Relaxed surfaces of PdCr2O6 (P2/m)

Miller indices refer to the conventional cell with roughly a = 6.3 Å, b = 3.0 Å, c = 9.8 Å, beta = 106.7°. A slab's termination, or an adsorbate's site, needn't be the most stable one. Unless it was free, the lattice is the bulk crystal's, which may come from another functional.

A (20-1) slab (16 Cr, 48 O and 8 Pd atoms, net moment 1.8 μB), relaxed in RPBE:
72
Lattice="3.0013 0 0 0 19.2454 0 0 0 26.4125" pbc="T T F"
O 0 19.048 6.954
O 0 6.125 7.233
O 0 12.869 7.176
O 1.501 8.161 8.014
O 1.501 10.854 8.026
O 1.501 1.973 8.119
Cr 1.501 6.322 8.233
Pd 0 9.513 8.173
Cr 1.501 12.703 8.181
Pd 1.501 19.147 8.236
O 1.501 14.728 8.344
O 1.501 17.08 8.339
O 1.501 4.297 8.432
Cr 0 3.101 8.624
Cr 0 15.903 8.651
O 0 0.159 9.546
O 0 6.323 9.631
O 0 12.716 9.572
O 0 9.283 10.306
O 0 3.019 10.382
O 0 15.834 10.399
O 1.501 11.509 11.448
Cr 0 12.676 11.42
O 1.501 17.727 11.397
O 1.501 4.969 11.521
Cr 0 6.237 11.475
Pd 0 19.079 11.547
Pd 1.501 9.458 11.599
O 1.501 13.937 11.568
O 1.501 1.174 11.704
Cr 1.501 3.074 11.721
O 1.501 7.406 11.666
Cr 1.501 15.844 11.744
O 0 3.113 12.89
O 0 9.734 12.902
O 0 15.847 12.913
O 0 6.106 13.522
O 0 12.617 13.499
O 0 18.73 13.511
O 1.501 1.813 14.747
Cr 1.501 6.145 14.691
O 1.501 8.045 14.708
Cr 1.501 12.62 14.669
O 1.501 14.527 14.845
Pd 1.501 19.006 14.814
Cr 0 2.981 14.937
O 1.501 4.25 14.892
Pd 0 9.385 14.866
O 1.501 10.738 15.015
Cr 0 15.788 14.993
O 1.501 16.955 14.965
O 0 6.2 16.031
O 0 12.63 16.013
O 0 19.181 16.106
O 0 2.895 16.781
O 0 15.749 16.841
O 0 9.06 16.866
Cr 0 6.118 17.788
Cr 0 12.561 17.762
O 1.501 4.922 17.981
O 1.501 11.384 18.073
O 1.501 13.737 18.069
Cr 1.501 2.896 18.179
Pd 1.501 9.317 18.177
Cr 1.501 15.761 18.232
Pd 0 18.951 18.24
O 1.501 7.246 18.294
O 1.501 1.058 18.398
O 1.501 17.61 18.386
O 0 3.094 19.179
O 0 15.595 19.236
O 0 9.416 19.458

A (20-1) slab with O added as an adsorbate (32 Cr, 97 O and 16 Pd atoms, net moment 5.5 μB), relaxed in RPBE with the first 102 atoms held:
145
Lattice="6.0027 0 0 0 19.2454 0 0 0 26.4125" pbc="T T F"
O 0 19.048 5.704
O 3.001 19.048 5.704
O 0 12.869 5.926
O 3.001 12.869 5.926
O 0 6.125 5.983
O 3.001 6.125 5.983
O 1.501 8.161 6.764
O 4.502 8.161 6.764
O 1.501 10.854 6.776
O 4.502 10.854 6.776
O 1.501 1.973 6.869
O 4.502 1.973 6.869
Pd 0 9.513 6.923
Pd 3.001 9.513 6.923
Cr 1.501 12.703 6.931
Cr 4.502 12.703 6.931
Cr 1.501 6.322 6.983
Cr 4.502 6.322 6.983
Pd 1.501 19.147 6.986
Pd 4.502 19.147 6.986
O 1.501 14.728 7.094
O 4.502 14.728 7.094
O 1.501 17.08 7.089
O 4.502 17.08 7.089
O 1.501 4.297 7.182
O 4.502 4.297 7.182
Cr 0 3.101 7.374
Cr 3.001 3.101 7.374
Cr 0 15.903 7.401
Cr 3.001 15.903 7.401
O 0 0.159 8.296
O 3.001 0.159 8.296
O 0 12.716 8.322
O 3.001 12.716 8.322
O 0 6.323 8.381
O 3.001 6.323 8.381
O 0 3.019 9.132
O 3.001 3.019 9.132
O 0 9.283 9.056
O 3.001 9.283 9.056
O 0 15.834 9.149
O 3.001 15.834 9.149
O 1.501 17.727 10.147
O 4.502 17.727 10.147
Cr 0 6.237 10.225
Cr 3.001 6.237 10.225
O 1.501 11.509 10.198
O 4.502 11.509 10.198
Cr 0 12.676 10.17
Cr 3.001 12.676 10.17
O 1.501 4.969 10.271
O 4.502 4.969 10.271
Pd 1.501 9.458 10.349
Pd 4.502 9.458 10.349
O 1.501 13.937 10.318
O 4.502 13.937 10.318
Pd 0 19.079 10.297
Pd 3.001 19.079 10.297
O 1.501 7.406 10.416
O 4.502 7.406 10.416
O 1.501 1.174 10.454
O 4.502 1.174 10.454
Cr 1.501 3.074 10.471
Cr 4.502 3.074 10.471
Cr 1.501 15.844 10.494
Cr 4.502 15.844 10.494
O 0 3.113 11.64
O 3.001 3.113 11.64
O 0 9.734 11.652
O 3.001 9.734 11.652
O 0 15.847 11.663
O 3.001 15.847 11.663
O 0 12.617 12.249
O 3.001 12.617 12.249
O 0 6.106 12.272
O 3.001 6.106 12.272
O 0 18.73 12.261
O 3.001 18.73 12.261
Cr 1.501 6.145 13.441
Cr 4.502 6.145 13.441
Cr 1.501 12.62 13.419
Cr 4.502 12.62 13.419
O 1.501 1.813 13.497
O 4.502 1.813 13.497
O 1.501 8.045 13.458
O 4.502 8.045 13.458
O 1.501 4.25 13.642
O 4.502 4.25 13.642
Pd 0 9.385 13.616
Pd 3.001 9.385 13.616
O 1.501 14.527 13.595
O 4.502 14.527 13.595
Pd 1.501 19.006 13.564
Pd 4.502 19.006 13.564
Cr 0 2.981 13.687
Cr 3.001 2.981 13.687
Cr 0 15.788 13.743
Cr 3.001 15.788 13.743
O 1.501 16.955 13.715
O 4.502 16.955 13.715
O 1.501 10.738 13.765
O 4.502 10.738 13.765
O 0 12.628 14.612
O 0 6.198 14.78
O 3.001 6.199 14.78
O 3.001 12.633 14.774
O 0 19.182 14.856
O 3.001 19.183 14.856
O 0 2.895 15.531
O 3.001 2.895 15.532
O 0 9.06 15.618
O 3.001 9.053 15.617
O 0 15.733 15.584
O 3.001 15.737 15.6
Cr 0 6.116 16.537
Cr 3.001 6.115 16.538
Cr 3.001 12.561 16.477
O 1.501 4.922 16.731
O 4.502 4.922 16.731
O 1.53 11.379 16.819
O 4.472 11.379 16.819
Cr 1.501 2.892 16.93
Cr 4.501 2.892 16.93
Pd 1.503 9.309 16.93
Pd 4.499 9.309 16.93
O 1.545 13.717 16.857
O 4.457 13.717 16.857
O 1.496 7.246 17.045
O 4.506 7.246 17.045
Cr 1.51 15.754 16.982
Cr 4.492 15.754 16.982
Pd 0 18.947 16.994
Pd 3.001 18.945 16.99
O 1.501 1.055 17.148
O 4.501 1.055 17.148
O 1.498 17.604 17.136
O 4.505 17.604 17.136
Cr 0 12.526 17.21
O 0 3.092 17.929
O 3.001 3.093 17.93
O 0 15.579 17.972
O 3.001 15.616 18.003
O 0 9.424 18.209
O 3.001 9.385 18.214
O 0 12.543 18.769

A (20-1) slab with O added as an adsorbate (32 Cr, 97 O and 16 Pd atoms, net moment 2.6 μB), relaxed in RPBE with the first 102 atoms held:
145
Lattice="6.0027 0 0 0 19.2454 0 0 0 26.4125" pbc="T T F"
O 0 19.048 5.704
O 3.001 19.048 5.704
O 0 12.869 5.926
O 3.001 12.869 5.926
O 0 6.125 5.983
O 3.001 6.125 5.983
O 1.501 8.161 6.764
O 4.502 8.161 6.764
O 1.501 10.854 6.776
O 4.502 10.854 6.776
O 1.501 1.973 6.869
O 4.502 1.973 6.869
Pd 0 9.513 6.923
Pd 3.001 9.513 6.923
Cr 1.501 12.703 6.931
Cr 4.502 12.703 6.931
Cr 1.501 6.322 6.983
Cr 4.502 6.322 6.983
Pd 1.501 19.147 6.986
Pd 4.502 19.147 6.986
O 1.501 14.728 7.094
O 4.502 14.728 7.094
O 1.501 17.08 7.089
O 4.502 17.08 7.089
O 1.501 4.297 7.182
O 4.502 4.297 7.182
Cr 0 3.101 7.374
Cr 3.001 3.101 7.374
Cr 0 15.903 7.401
Cr 3.001 15.903 7.401
O 0 0.159 8.296
O 3.001 0.159 8.296
O 0 12.716 8.322
O 3.001 12.716 8.322
O 0 6.323 8.381
O 3.001 6.323 8.381
O 0 3.019 9.132
O 3.001 3.019 9.132
O 0 9.283 9.056
O 3.001 9.283 9.056
O 0 15.834 9.149
O 3.001 15.834 9.149
O 1.501 17.727 10.147
O 4.502 17.727 10.147
Cr 0 6.237 10.225
Cr 3.001 6.237 10.225
O 1.501 11.509 10.198
O 4.502 11.509 10.198
Cr 0 12.676 10.17
Cr 3.001 12.676 10.17
O 1.501 4.969 10.271
O 4.502 4.969 10.271
Pd 1.501 9.458 10.349
Pd 4.502 9.458 10.349
O 1.501 13.937 10.318
O 4.502 13.937 10.318
Pd 0 19.079 10.297
Pd 3.001 19.079 10.297
O 1.501 7.406 10.416
O 4.502 7.406 10.416
O 1.501 1.174 10.454
O 4.502 1.174 10.454
Cr 1.501 3.074 10.471
Cr 4.502 3.074 10.471
Cr 1.501 15.844 10.494
Cr 4.502 15.844 10.494
O 0 3.113 11.64
O 3.001 3.113 11.64
O 0 9.734 11.652
O 3.001 9.734 11.652
O 0 15.847 11.663
O 3.001 15.847 11.663
O 0 12.617 12.249
O 3.001 12.617 12.249
O 0 6.106 12.272
O 3.001 6.106 12.272
O 0 18.73 12.261
O 3.001 18.73 12.261
Cr 1.501 6.145 13.441
Cr 4.502 6.145 13.441
Cr 1.501 12.62 13.419
Cr 4.502 12.62 13.419
O 1.501 1.813 13.497
O 4.502 1.813 13.497
O 1.501 8.045 13.458
O 4.502 8.045 13.458
O 1.501 4.25 13.642
O 4.502 4.25 13.642
Pd 0 9.385 13.616
Pd 3.001 9.385 13.616
O 1.501 14.527 13.595
O 4.502 14.527 13.595
Pd 1.501 19.006 13.564
Pd 4.502 19.006 13.564
Cr 0 2.981 13.687
Cr 3.001 2.981 13.687
Cr 0 15.788 13.743
Cr 3.001 15.788 13.743
O 1.501 16.955 13.715
O 4.502 16.955 13.715
O 1.501 10.738 13.765
O 4.502 10.738 13.765
O 0 6.206 14.784
O 3.001 6.197 14.784
O 0 12.627 14.763
O 3.001 12.624 14.768
O 0 19.183 14.856
O 3.001 19.183 14.856
O 0 2.893 15.532
O 3.001 2.893 15.531
O 3.001 9.041 15.579
O 0 15.754 15.59
O 3.001 15.755 15.59
O 0 9.11 15.655
Cr 0 6.107 16.539
Cr 3.001 6.111 16.54
Cr 0 12.578 16.51
Cr 3.001 12.577 16.52
O 1.499 4.912 16.728
O 4.504 4.912 16.728
O 1.499 13.753 16.805
O 4.503 13.753 16.805
Cr 1.501 2.894 16.931
Cr 4.502 2.894 16.931
Pd 1.525 9.326 16.942
Pd 4.477 9.326 16.942
O 1.496 11.403 16.873
O 4.506 11.403 16.873
Cr 1.5 15.766 16.983
Cr 4.502 15.766 16.983
Pd 0 18.953 16.993
Pd 3.001 18.953 16.993
O 1.501 7.232 17.057
O 4.502 7.232 17.057
O 1.501 17.613 17.135
O 4.502 17.613 17.135
O 1.501 1.057 17.151
O 4.502 1.057 17.151
O 0 3.092 17.933
O 3.001 3.093 17.932
O 0 15.6 17.989
O 3.001 15.599 17.988
O 3.001 9.405 18.216
O 0 9.36 18.454
O 6.002 10.261 19.359

A (20-1) slab (32 Cr, 96 O and 16 Pd atoms, net moment 3.6 μB), relaxed in RPBE with the first 102 atoms held:
144
Lattice="6.0027 0 0 0 19.2454 0 0 0 26.4125" pbc="T T F"
O 0 19.048 5.704
O 3.001 19.048 5.704
O 0 12.869 5.926
O 3.001 12.869 5.926
O 0 6.125 5.983
O 3.001 6.125 5.983
O 1.501 8.161 6.764
O 4.502 8.161 6.764
O 1.501 10.854 6.776
O 4.502 10.854 6.776
O 1.501 1.973 6.869
O 4.502 1.973 6.869
Pd 0 9.513 6.923
Pd 3.001 9.513 6.923
Cr 1.501 12.703 6.931
Cr 4.502 12.703 6.931
Cr 1.501 6.322 6.983
Cr 4.502 6.322 6.983
Pd 1.501 19.147 6.986
Pd 4.502 19.147 6.986
O 1.501 14.728 7.094
O 4.502 14.728 7.094
O 1.501 17.08 7.089
O 4.502 17.08 7.089
O 1.501 4.297 7.182
O 4.502 4.297 7.182
Cr 0 3.101 7.374
Cr 3.001 3.101 7.374
Cr 0 15.903 7.401
Cr 3.001 15.903 7.401
O 0 0.159 8.296
O 3.001 0.159 8.296
O 0 12.716 8.322
O 3.001 12.716 8.322
O 0 6.323 8.381
O 3.001 6.323 8.381
O 0 3.019 9.132
O 3.001 3.019 9.132
O 0 9.283 9.056
O 3.001 9.283 9.056
O 0 15.834 9.149
O 3.001 15.834 9.149
O 1.501 17.727 10.147
O 4.502 17.727 10.147
Cr 0 6.237 10.225
Cr 3.001 6.237 10.225
O 1.501 11.509 10.198
O 4.502 11.509 10.198
Cr 0 12.676 10.17
Cr 3.001 12.676 10.17
O 1.501 4.969 10.271
O 4.502 4.969 10.271
Pd 1.501 9.458 10.349
Pd 4.502 9.458 10.349
O 1.501 13.937 10.318
O 4.502 13.937 10.318
Pd 0 19.079 10.297
Pd 3.001 19.079 10.297
O 1.501 7.406 10.416
O 4.502 7.406 10.416
O 1.501 1.174 10.454
O 4.502 1.174 10.454
Cr 1.501 3.074 10.471
Cr 4.502 3.074 10.471
Cr 1.501 15.844 10.494
Cr 4.502 15.844 10.494
O 0 3.113 11.64
O 3.001 3.113 11.64
O 0 9.734 11.652
O 3.001 9.734 11.652
O 0 15.847 11.663
O 3.001 15.847 11.663
O 0 12.617 12.249
O 3.001 12.617 12.249
O 0 6.106 12.272
O 3.001 6.106 12.272
O 0 18.73 12.261
O 3.001 18.73 12.261
Cr 1.501 6.145 13.441
Cr 4.502 6.145 13.441
Cr 1.501 12.62 13.419
Cr 4.502 12.62 13.419
O 1.501 1.813 13.497
O 4.502 1.813 13.497
O 1.501 8.045 13.458
O 4.502 8.045 13.458
O 1.501 4.25 13.642
O 4.502 4.25 13.642
Pd 0 9.385 13.616
Pd 3.001 9.385 13.616
O 1.501 14.527 13.595
O 4.502 14.527 13.595
Pd 1.501 19.006 13.564
Pd 4.502 19.006 13.564
Cr 0 2.981 13.687
Cr 3.001 2.981 13.687
Cr 0 15.788 13.743
Cr 3.001 15.788 13.743
O 1.501 16.955 13.715
O 4.502 16.955 13.715
O 1.501 10.738 13.765
O 4.502 10.738 13.765
O 0 6.201 14.78
O 3.001 6.2 14.78
O 0 12.631 14.763
O 3.001 12.631 14.763
O 0 19.184 14.856
O 3.001 19.184 14.856
O 0 2.899 15.532
O 3.001 2.899 15.532
O 0 9.062 15.616
O 3.001 9.063 15.616
O 0 15.753 15.591
O 3.001 15.752 15.591
Cr 0 6.122 16.538
Cr 3.001 6.122 16.538
Cr 0 12.566 16.51
Cr 3.001 12.564 16.514
O 1.501 4.926 16.731
O 4.502 4.926 16.731
O 1.499 11.387 16.826
O 4.504 11.387 16.826
O 1.498 13.739 16.817
O 4.505 13.739 16.817
Cr 1.501 2.902 16.93
Cr 4.502 2.902 16.93
Pd 1.5 9.321 16.927
Pd 4.502 9.321 16.927
O 1.501 7.25 17.042
O 4.502 7.25 17.042
Cr 1.5 15.766 16.983
Cr 4.503 15.766 16.983
Pd 0 18.956 16.991
Pd 3.001 18.957 16.99
O 1.501 1.064 17.147
O 4.502 1.064 17.147
O 1.501 17.615 17.138
O 4.502 17.615 17.138
O 0 3.1 17.93
O 3.001 3.1 17.93
O 0 15.6 17.988
O 3.001 15.597 17.987
O 0 9.421 18.209
O 3.001 9.42 18.207

A (20-1) slab with OH added as an adsorbate (32 Cr, 1 H, 97 O and 16 Pd atoms, net moment 4.8 μB), relaxed in RPBE with the first 102 atoms held:
146
Lattice="6.0027 0 0 0 19.2454 0 0 0 26.4125" pbc="T T F"
O 0 19.048 5.704
O 3.001 19.048 5.704
O 0 12.869 5.926
O 3.001 12.869 5.926
O 0 6.125 5.983
O 3.001 6.125 5.983
O 1.501 8.161 6.764
O 4.502 8.161 6.764
O 1.501 10.854 6.776
O 4.502 10.854 6.776
O 1.501 1.973 6.869
O 4.502 1.973 6.869
Pd 0 9.513 6.923
Pd 3.001 9.513 6.923
Cr 1.501 12.703 6.931
Cr 4.502 12.703 6.931
Cr 1.501 6.322 6.983
Cr 4.502 6.322 6.983
Pd 1.501 19.147 6.986
Pd 4.502 19.147 6.986
O 1.501 14.728 7.094
O 4.502 14.728 7.094
O 1.501 17.08 7.089
O 4.502 17.08 7.089
O 1.501 4.297 7.182
O 4.502 4.297 7.182
Cr 0 3.101 7.374
Cr 3.001 3.101 7.374
Cr 0 15.903 7.401
Cr 3.001 15.903 7.401
O 0 0.159 8.296
O 3.001 0.159 8.296
O 0 12.716 8.322
O 3.001 12.716 8.322
O 0 6.323 8.381
O 3.001 6.323 8.381
O 0 3.019 9.132
O 3.001 3.019 9.132
O 0 9.283 9.056
O 3.001 9.283 9.056
O 0 15.834 9.149
O 3.001 15.834 9.149
O 1.501 17.727 10.147
O 4.502 17.727 10.147
Cr 0 6.237 10.225
Cr 3.001 6.237 10.225
O 1.501 11.509 10.198
O 4.502 11.509 10.198
Cr 0 12.676 10.17
Cr 3.001 12.676 10.17
O 1.501 4.969 10.271
O 4.502 4.969 10.271
Pd 1.501 9.458 10.349
Pd 4.502 9.458 10.349
O 1.501 13.937 10.318
O 4.502 13.937 10.318
Pd 0 19.079 10.297
Pd 3.001 19.079 10.297
O 1.501 7.406 10.416
O 4.502 7.406 10.416
O 1.501 1.174 10.454
O 4.502 1.174 10.454
Cr 1.501 3.074 10.471
Cr 4.502 3.074 10.471
Cr 1.501 15.844 10.494
Cr 4.502 15.844 10.494
O 0 3.113 11.64
O 3.001 3.113 11.64
O 0 9.734 11.652
O 3.001 9.734 11.652
O 0 15.847 11.663
O 3.001 15.847 11.663
O 0 12.617 12.249
O 3.001 12.617 12.249
O 0 6.106 12.272
O 3.001 6.106 12.272
O 0 18.73 12.261
O 3.001 18.73 12.261
Cr 1.501 6.145 13.441
Cr 4.502 6.145 13.441
Cr 1.501 12.62 13.419
Cr 4.502 12.62 13.419
O 1.501 1.813 13.497
O 4.502 1.813 13.497
O 1.501 8.045 13.458
O 4.502 8.045 13.458
O 1.501 4.25 13.642
O 4.502 4.25 13.642
Pd 0 9.385 13.616
Pd 3.001 9.385 13.616
O 1.501 14.527 13.595
O 4.502 14.527 13.595
Pd 1.501 19.006 13.564
Pd 4.502 19.006 13.564
Cr 0 2.981 13.687
Cr 3.001 2.981 13.687
Cr 0 15.788 13.743
Cr 3.001 15.788 13.743
O 1.501 16.955 13.715
O 4.502 16.955 13.715
O 1.501 10.738 13.765
O 4.502 10.738 13.765
O 3.002 12.629 14.631
O 0.005 6.192 14.782
O 3.001 6.193 14.78
O 0.009 12.639 14.761
O 0.007 19.178 14.854
O 2.999 19.16 14.857
O 0.02 2.884 15.573
O 2.988 2.881 15.553
O 0.005 9.012 15.623
O 3.003 9.051 15.624
O 2.981 15.75 15.596
O 0.014 15.754 15.657
Cr 0.005 6.107 16.542
Cr 3.01 6.104 16.541
Cr 0.009 12.567 16.471
Cr 1.526 2.911 16.742
O 1.51 4.878 16.732
O 4.514 4.911 16.76
O 1.476 11.39 16.817
O 4.545 11.384 16.807
O 4.562 13.739 16.849
Cr 1.563 15.738 16.804
Pd 1.477 9.305 16.926
Pd 4.534 9.306 16.92
O 1.482 13.763 16.86
O 4.512 7.239 17.033
Pd 0.05 18.944 17.004
Pd 3.009 18.947 17.034
O 4.528 1.076 17.108
Cr 4.539 2.869 17.13
O 1.5 7.224 17.068
O 4.538 17.592 17.08
O 1.524 1.066 17.225
Cr 3.021 12.554 17.151
Cr 4.603 15.788 17.171
O 1.531 17.578 17.228
O 3.14 3.074 18.019
O 3.168 15.604 18.031
O 5.902 3.077 18.054
O 0.003 9.392 18.223
O 5.917 15.627 18.153
O 3.008 9.321 18.326
O 3.017 12.505 18.727
H 3.008 10.172 18.808

A (20-1) slab with OH added as an adsorbate (32 Cr, 1 H, 97 O and 16 Pd atoms, net moment 2.9 μB), relaxed in RPBE with the first 102 atoms held:
146
Lattice="6.0027 0 0 0 19.2454 0 0 0 26.4125" pbc="T T F"
O 0 19.048 5.704
O 3.001 19.048 5.704
O 0 12.869 5.926
O 3.001 12.869 5.926
O 0 6.125 5.983
O 3.001 6.125 5.983
O 1.501 8.161 6.764
O 4.502 8.161 6.764
O 1.501 10.854 6.776
O 4.502 10.854 6.776
O 1.501 1.973 6.869
O 4.502 1.973 6.869
Pd 0 9.513 6.923
Pd 3.001 9.513 6.923
Cr 1.501 12.703 6.931
Cr 4.502 12.703 6.931
Cr 1.501 6.322 6.983
Cr 4.502 6.322 6.983
Pd 1.501 19.147 6.986
Pd 4.502 19.147 6.986
O 1.501 14.728 7.094
O 4.502 14.728 7.094
O 1.501 17.08 7.089
O 4.502 17.08 7.089
O 1.501 4.297 7.182
O 4.502 4.297 7.182
Cr 0 3.101 7.374
Cr 3.001 3.101 7.374
Cr 0 15.903 7.401
Cr 3.001 15.903 7.401
O 0 0.159 8.296
O 3.001 0.159 8.296
O 0 12.716 8.322
O 3.001 12.716 8.322
O 0 6.323 8.381
O 3.001 6.323 8.381
O 0 3.019 9.132
O 3.001 3.019 9.132
O 0 9.283 9.056
O 3.001 9.283 9.056
O 0 15.834 9.149
O 3.001 15.834 9.149
O 1.501 17.727 10.147
O 4.502 17.727 10.147
Cr 0 6.237 10.225
Cr 3.001 6.237 10.225
O 1.501 11.509 10.198
O 4.502 11.509 10.198
Cr 0 12.676 10.17
Cr 3.001 12.676 10.17
O 1.501 4.969 10.271
O 4.502 4.969 10.271
Pd 1.501 9.458 10.349
Pd 4.502 9.458 10.349
O 1.501 13.937 10.318
O 4.502 13.937 10.318
Pd 0 19.079 10.297
Pd 3.001 19.079 10.297
O 1.501 7.406 10.416
O 4.502 7.406 10.416
O 1.501 1.174 10.454
O 4.502 1.174 10.454
Cr 1.501 3.074 10.471
Cr 4.502 3.074 10.471
Cr 1.501 15.844 10.494
Cr 4.502 15.844 10.494
O 0 3.113 11.64
O 3.001 3.113 11.64
O 0 9.734 11.652
O 3.001 9.734 11.652
O 0 15.847 11.663
O 3.001 15.847 11.663
O 0 12.617 12.249
O 3.001 12.617 12.249
O 0 6.106 12.272
O 3.001 6.106 12.272
O 0 18.73 12.261
O 3.001 18.73 12.261
Cr 1.501 6.145 13.441
Cr 4.502 6.145 13.441
Cr 1.501 12.62 13.419
Cr 4.502 12.62 13.419
O 1.501 1.813 13.497
O 4.502 1.813 13.497
O 1.501 8.045 13.458
O 4.502 8.045 13.458
O 1.501 4.25 13.642
O 4.502 4.25 13.642
Pd 0 9.385 13.616
Pd 3.001 9.385 13.616
O 1.501 14.527 13.595
O 4.502 14.527 13.595
Pd 1.501 19.006 13.564
Pd 4.502 19.006 13.564
Cr 0 2.981 13.687
Cr 3.001 2.981 13.687
Cr 0 15.788 13.743
Cr 3.001 15.788 13.743
O 1.501 16.955 13.715
O 4.502 16.955 13.715
O 1.501 10.738 13.765
O 4.502 10.738 13.765
O 3.003 6.193 14.785
O 5.999 6.195 14.78
O 3.002 12.632 14.765
O 6 12.634 14.76
O 3.005 19.17 14.856
O 5.999 19.171 14.856
O 3.019 2.882 15.559
O 5.985 2.883 15.567
O 3.005 9.029 15.617
O 5.993 9.066 15.632
O 3.011 15.766 15.619
O 5.992 15.765 15.625
Cr 2.997 6.108 16.545
Cr 6 6.1 16.539
Cr 0 12.579 16.512
Cr 2.997 12.572 16.516
Cr 4.494 2.91 16.738
O 4.5 4.873 16.729
O 1.495 4.905 16.76
O 1.502 11.396 16.821
O 1.498 13.752 16.837
O 4.5 13.78 16.816
Cr 4.496 15.753 16.801
Pd 1.521 9.319 16.922
Pd 4.469 9.319 16.937
O 4.492 11.41 16.87
O 1.5 7.234 17.037
Pd 3.014 18.952 17.016
Pd 5.98 18.952 17.012
O 1.495 1.081 17.113
Cr 1.488 2.876 17.136
O 4.491 7.215 17.077
O 1.496 17.6 17.1
O 4.497 1.073 17.214
Cr 1.491 15.786 17.167
O 4.498 17.591 17.209
O 0.111 3.079 18.048
O 2.878 3.08 18.034
O 0.112 15.612 18.089
O 2.88 15.612 18.078
O 2.988 9.409 18.227
O 0.011 9.291 18.361
O 0.002 10.414 19.266
H 0.343 9.97 20.069

A (20-1) slab with O added as an adsorbate (32 Cr, 97 O and 16 Pd atoms, net moment 5.6 μB), relaxed in RPBE with the first 102 atoms held:
145
Lattice="6.0027 0 0 0 19.2454 0 0 0 26.4125" pbc="T T F"
O 0 19.048 5.704
O 3.001 19.048 5.704
O 0 12.869 5.926
O 3.001 12.869 5.926
O 0 6.125 5.983
O 3.001 6.125 5.983
O 1.501 8.161 6.764
O 4.502 8.161 6.764
O 1.501 10.854 6.776
O 4.502 10.854 6.776
O 1.501 1.973 6.869
O 4.502 1.973 6.869
Pd 0 9.513 6.923
Pd 3.001 9.513 6.923
Cr 1.501 12.703 6.931
Cr 4.502 12.703 6.931
Cr 1.501 6.322 6.983
Cr 4.502 6.322 6.983
Pd 1.501 19.147 6.986
Pd 4.502 19.147 6.986
O 1.501 14.728 7.094
O 4.502 14.728 7.094
O 1.501 17.08 7.089
O 4.502 17.08 7.089
O 1.501 4.297 7.182
O 4.502 4.297 7.182
Cr 0 3.101 7.374
Cr 3.001 3.101 7.374
Cr 0 15.903 7.401
Cr 3.001 15.903 7.401
O 0 0.159 8.296
O 3.001 0.159 8.296
O 0 12.716 8.322
O 3.001 12.716 8.322
O 0 6.323 8.381
O 3.001 6.323 8.381
O 0 3.019 9.132
O 3.001 3.019 9.132
O 0 9.283 9.056
O 3.001 9.283 9.056
O 0 15.834 9.149
O 3.001 15.834 9.149
O 1.501 17.727 10.147
O 4.502 17.727 10.147
Cr 0 6.237 10.225
Cr 3.001 6.237 10.225
O 1.501 11.509 10.198
O 4.502 11.509 10.198
Cr 0 12.676 10.17
Cr 3.001 12.676 10.17
O 1.501 4.969 10.271
O 4.502 4.969 10.271
Pd 1.501 9.458 10.349
Pd 4.502 9.458 10.349
O 1.501 13.937 10.318
O 4.502 13.937 10.318
Pd 0 19.079 10.297
Pd 3.001 19.079 10.297
O 1.501 7.406 10.416
O 4.502 7.406 10.416
O 1.501 1.174 10.454
O 4.502 1.174 10.454
Cr 1.501 3.074 10.471
Cr 4.502 3.074 10.471
Cr 1.501 15.844 10.494
Cr 4.502 15.844 10.494
O 0 3.113 11.64
O 3.001 3.113 11.64
O 0 9.734 11.652
O 3.001 9.734 11.652
O 0 15.847 11.663
O 3.001 15.847 11.663
O 0 12.617 12.249
O 3.001 12.617 12.249
O 0 6.106 12.272
O 3.001 6.106 12.272
O 0 18.73 12.261
O 3.001 18.73 12.261
Cr 1.501 6.145 13.441
Cr 4.502 6.145 13.441
Cr 1.501 12.62 13.419
Cr 4.502 12.62 13.419
O 1.501 1.813 13.497
O 4.502 1.813 13.497
O 1.501 8.045 13.458
O 4.502 8.045 13.458
O 1.501 4.25 13.642
O 4.502 4.25 13.642
Pd 0 9.385 13.616
Pd 3.001 9.385 13.616
O 1.501 14.527 13.595
O 4.502 14.527 13.595
Pd 1.501 19.006 13.564
Pd 4.502 19.006 13.564
Cr 0 2.981 13.687
Cr 3.001 2.981 13.687
Cr 0 15.788 13.743
Cr 3.001 15.788 13.743
O 1.501 16.955 13.715
O 4.502 16.955 13.715
O 1.501 10.738 13.765
O 4.502 10.738 13.765
O 2.997 12.633 14.612
O 2.997 6.192 14.785
O 5.994 6.195 14.782
O 5.991 12.639 14.782
O 3.003 19.157 14.859
O 5.995 19.188 14.854
O 3.017 2.882 15.539
O 5.981 2.888 15.589
O 2.994 9.067 15.618
O 5.992 9.063 15.617
O 3.021 15.74 15.589
O 5.982 15.746 15.673
Cr 2.984 6.112 16.545
Cr 5.99 6.111 16.541
Cr 5.985 12.571 16.487
Cr 4.448 2.914 16.745
O 4.483 4.881 16.737
O 1.471 4.916 16.763
O 1.458 11.394 16.829
O 4.512 11.402 16.842
Cr 4.413 15.734 16.809
Pd 1.488 9.315 16.927
Pd 4.493 9.314 16.933
O 1.424 13.735 16.883
O 4.512 13.761 16.888
O 1.492 7.246 17.018
Pd 2.97 18.946 17.042
Pd 5.931 18.942 16.993
O 1.451 1.077 17.108
Cr 1.415 2.869 17.135
O 4.484 7.231 17.055
O 1.442 17.592 17.081
O 4.458 1.066 17.219
Cr 2.973 12.542 17.233
Cr 1.358 15.786 17.186
O 4.451 17.574 17.218
O 2.837 3.074 17.996
O 2.812 15.613 18.022
O 0.078 3.079 18.084
O 2.989 9.421 18.209
O 5.994 9.384 18.213
O 0.065 15.637 18.187
O 2.975 12.551 18.792
